Relaxed structures: Al0.25Ga0.75As0.3125P0.6875/Al0.6875Ga0.3125As0.4375P0.5625 on GaAs0.5P0.5(001)

Each layer is strained to the substrate's lattice, and an alloy is one quasirandom cell.

Bulk Al0.25Ga0.75As0.3125P0.6875, strained in its (001) plane (4 Al, 5 As, 12 Ga and 11 P atoms), relaxed in r2SCAN+rVV10:
32
Lattice="7.839 0 0 0 7.839 0 0 0 10.9494" pbc="T T T"
Al 0.045 0.048 0.687
Ga 3.876 0.002 0.725
Ga 7.838 3.883 0.729
Ga 3.92 3.916 0.768
P 1.952 0.006 2.093
As 5.89 0.005 2.091
P 1.952 3.913 2.09
P 5.887 3.912 2.087
Ga 1.961 1.963 3.446
Ga 1.953 5.875 3.437
Al 5.877 2.008 3.468
Al 5.882 5.829 3.46
P 0.001 1.974 4.789
P 3.918 1.975 4.791
P 0.001 5.863 4.788
P 3.915 5.861 4.79
Ga 3.957 0.004 6.11
Ga 0.008 3.92 6.147
Ga 7.801 7.836 6.101
Ga 3.909 3.913 6.158
As 1.953 0.008 7.497
P 5.886 0.007 7.489
P 1.952 3.91 7.494
P 5.884 3.912 7.489
Ga 1.956 5.827 8.848
Ga 5.882 5.876 8.818
Ga 1.92 2.011 8.889
Al 5.926 1.963 8.854
P 0 1.977 10.264
As 3.925 1.974 10.262
As 3.92 5.864 10.264
As 7.838 5.871 10.266

A superlattice of the two layers (25 Al, 18 As, 23 Ga and 30 P atoms), relaxed in r2SCAN:
96
Lattice="7.839 0 0 0 7.839 0 0 0 33.0572" pbc="T T T"
Ga 0.019 3.925 0.748
Ga 3.902 3.957 0.722
Al 0.052 7.837 0.727
Ga 3.866 7.801 0.694
P 1.969 3.928 2.1
P 5.871 3.928 2.059
P 1.969 7.829 2.106
As 5.871 7.83 2.084
Ga 1.974 1.963 3.438
Al 5.87 2.013 3.44
Al 5.873 5.826 3.461
Ga 1.967 5.874 3.457
P 3.926 1.976 4.788
P 7.838 1.976 4.766
P 3.923 5.861 4.809
P 7.838 5.862 4.784
Ga 3.962 0.009 6.115
Ga 7.803 0.002 6.091
Ga 0.009 3.916 6.139
Ga 3.914 3.908 6.162
As 1.953 0.009 7.496
P 5.893 0.009 7.489
P 1.952 3.907 7.492
P 5.89 3.91 7.489
Ga 1.956 5.824 8.85
Ga 5.885 5.875 8.814
Ga 1.921 2.012 8.893
Al 5.928 1.963 8.852
As 3.931 1.975 10.261
P 7.835 1.978 10.264
As 3.925 5.862 10.266
As 7.834 5.869 10.268
Al 0.037 0.049 11.632
Ga 3.88 0.004 11.672
Ga 3.932 3.913 11.723
Ga 7.827 3.88 11.681
P 1.947 0.01 13.023
As 5.892 0.01 13.049
P 1.949 3.91 13.024
P 5.89 3.909 13.069
Ga 1.951 1.963 14.382
Al 5.885 5.842 14.428
Ga 1.946 5.877 14.354
Al 5.882 1.996 14.454
P 0.023 5.875 15.748
P 3.89 5.874 15.727
P 0.023 1.964 15.773
P 3.892 1.965 15.752
Al 0.054 3.932 17.102
Al 3.862 3.926 17.083
Al 0.049 7.827 17.099
Al 3.868 7.834 17.076
P 1.966 3.929 18.487
As 5.871 3.926 18.472
P 1.967 7.83 18.49
As 5.869 7.833 18.475
Al 1.962 1.968 19.82
Al 5.873 1.962 19.9
Al 2 5.871 19.851
Ga 5.838 5.877 19.93
As 0.021 1.969 21.292
As 3.893 1.965 21.295
As 0.022 5.872 21.288
P 3.895 5.871 21.276
Ga 0.005 3.926 22.745
Ga 3.909 3.972 22.695
Ga 0.044 7.835 22.713
Al 3.872 7.785 22.661
P 1.973 3.932 24.068
P 5.862 3.936 24.069
P 1.976 7.822 24.069
As 5.86 7.824 24.072
Al 2.004 1.96 25.388
Al 5.831 2.003 25.436
Ga 1.963 5.874 25.427
Al 5.879 5.838 25.48
As 0.017 1.968 26.804
P 3.899 1.966 26.802
P 0.021 5.871 26.799
P 3.901 5.873 26.799
Al 3.871 3.924 28.148
Al 3.878 7.834 28.14
Al 0.052 3.971 28.198
Al 0.045 7.788 28.186
P 1.979 3.936 29.56
As 5.864 3.937 29.56
P 1.978 7.823 29.557
As 5.866 7.823 29.56
Al 1.963 1.966 30.879
Al 2.015 5.873 30.933
Al 5.879 1.961 30.972
Ga 5.822 5.879 31.031
As 0.031 1.963 32.359
As 3.892 1.966 32.359
As 0.031 5.878 32.358
P 3.887 5.873 32.381
